Relaxed crystal structures

Rb2LiBr3 (Cmcm), relaxed in r2SCAN+rVV10:
{"group": "Cmcm", "cell": {"a": 4.241, "b": 23.194, "c": 7.771}, "sites": [["Rb", "4c", 0, 0.0054, 0.25], ["Rb", "4c", 0, 0.8265, 0.25], ["Li", "4c", 0, 0.6521, 0.25], ["Br", "4c", 0, 0.2118, 0.25], ["Br", "8f", 0, 0.4139, 0.0059]]}

ZrBr2 (Pmn21), relaxed in r2SCAN+rVV10:
{"group": "Pmn2_1", "cell": {"a": 3.474, "b": 6.443, "c": 13.889}, "sites": [["Zr", "2a", 0, 0.6162, 0.503], ["Zr", "2a", 0, -0.0066, 0.0095], ["Br", "2a", 0, 0.8902, 0.6534], ["Br", "2a", 0, 0.6127, 0.1186], ["Br", "2a", 0, 0.2689, 0.859], ["Br", "2a", 0, 0.2363, 0.3941]]}

Zr2IBr3 (Pmn21), relaxed in r2SCAN+rVV10:
{"group": "Pmn2_1", "cell": {"a": 3.557, "b": 6.512, "c": 14.355}, "sites": [["Zr", "2a", 0, 0.581, 0.503], ["Zr", "2a", 0, 0.0294, 0.0094], ["I", "2a", 0, 0.8552, 0.6617], ["Br", "2a", 0, 0.6478, 0.1111], ["Br", "2a", 0, 0.306, 0.8644], ["Br", "2a", 0, 0.1994, 0.3995]]}

Hf2IBr3 (Pmn21), relaxed in r2SCAN+rVV10:
{"group": "Pmn2_1", "cell": {"a": 3.494, "b": 6.423, "c": 14.443}, "sites": [["Hf", "2a", 0, 0.5423, 0.503], ["Hf", "2a", 0, 0.0755, 0.0103], ["I", "2a", 0, 0.812, 0.6631], ["Br", "2a", 0, 0.6921, 0.1095], ["Br", "2a", 0, 0.3472, 0.8636], ["Br", "2a", 0, 0.1579, 0.4017]]}

Zr2IBr3 (P21/m), relaxed in r2SCAN+rVV10:
{"group": "P2_1/m", "cell": {"a": 6.514, "b": 3.556, "c": 14.339, "beta": 86.98}, "sites": [["Zr", "2e", 0.3034, 0.25, 0.4969], ["Zr", "2e", 0.807, 0.25, 0.0036], ["I", "2e", 0.5609, 0.25, 0.6557], ["Br", "2e", 0.9371, 0.25, 0.3931], ["Br", "2e", 0.0969, 0.25, 0.8575], ["Br", "2e", 0.4094, 0.25, 0.1052]]}

Ti2IBr3 (Pmn21), relaxed in r2SCAN+rVV10:
{"group": "Pmn2_1", "cell": {"a": 3.879, "b": 6.684, "c": 13.012}, "sites": [["Ti", "2a", 0, 0.4165, 0.5032], ["Ti", "2a", 0, 0.0806, 0.003], ["I", "2a", 0, 0.7542, 0.6395], ["Br", "2a", 0, 0.7466, 0.1189], ["Br", "2a", 0, 0.4169, 0.8879], ["Br", "2a", 0, 0.0802, 0.3872]]}

Zr2Br3Cl (P21/m), relaxed in r2SCAN+rVV10:
{"group": "P2_1/m", "cell": {"a": 6.353, "b": 3.441, "c": 13.828, "beta": 85.15}, "sites": [["Zr", "2e", 0.3011, 0.25, 0.4973], ["Zr", "2e", 0.8026, 0.25, 0.0039], ["Br", "2e", 0.5551, 0.25, 0.6479], ["Cl", "2e", 0.9432, 0.25, 0.3977], ["Br", "2e", 0.1041, 0.25, 0.8502], ["Br", "2e", 0.4036, 0.25, 0.1143]]}

Zr2IBr3 (P-6m2), relaxed in r2SCAN+rVV10:
{"group": "P-6m2", "cell": {"a": 3.608, "c": 28.062}, "sites": [["Zr", "1a", 0, 0, 0], ["Zr", "1b", 0, 0, 0.5], ["Zr", "2h", "1/3", "2/3", 0.2576], ["I", "2h", "1/3", "2/3", 0.0719], ["Br", "2i", "2/3", "1/3", 0.1934], ["Br", "2i", "2/3", "1/3", 0.3217], ["Br", "2h", "1/3", "2/3", 0.4359]]}

Zr2IBr3 (R3), relaxed in r2SCAN+rVV10:
{"group": "R3", "cell": {"a": 13.923, "c": 9.516}, "sites": [["Zr", "9b", 0.1476, 0.0394, 0.138], ["Zr", "9b", 0.8547, 0.9564, 0.8542], ["I", "9b", 0.3182, 0.2335, -0.0081], ["Br", "9b", 0.6931, 0.773, 0.9956], ["Br", "9b", 0.1278, 0.1757, 0.3191], ["Br", "9b", 0.8771, 0.8257, 0.6687]]}

Zr2IBr3 (P3m1), relaxed in r2SCAN+rVV10:
{"group": "P3m1", "cell": {"a": 3.608, "c": 42.061}, "sites": [["Zr", "1a", 0, 0, 0], ["Zr", "1b", "1/3", "2/3", 0.1719], ["Zr", "1c", "2/3", "1/3", 0.3434], ["Zr", "1a", 0, 0, 0.5052], ["Zr", "1b", "1/3", "2/3", 0.6669], ["Zr", "1c", "2/3", "1/3", 0.8286], ["I", "1b", "1/3", "2/3", 0.952], ["I", "1b", "1/3", "2/3", 0.048], ["I", "1c", "2/3", "1/3", 0.2196], ["Br", "1c", "2/3", "1/3", 0.1288], ["Br", "1a", 0, 0, 0.3006], ["Br", "1a", 0, 0, 0.3862], ["Br", "1b", "1/3", "2/3", 0.4623], ["Br", "1b", "1/3", "2/3", 0.5479], ["Br", "1c", "2/3", "1/3", 0.6241], ["Br", "1c", "2/3", "1/3", 0.7097], ["Br", "1a", 0, 0, 0.7858], ["Br", "1a", 0, 0, 0.8714]]}
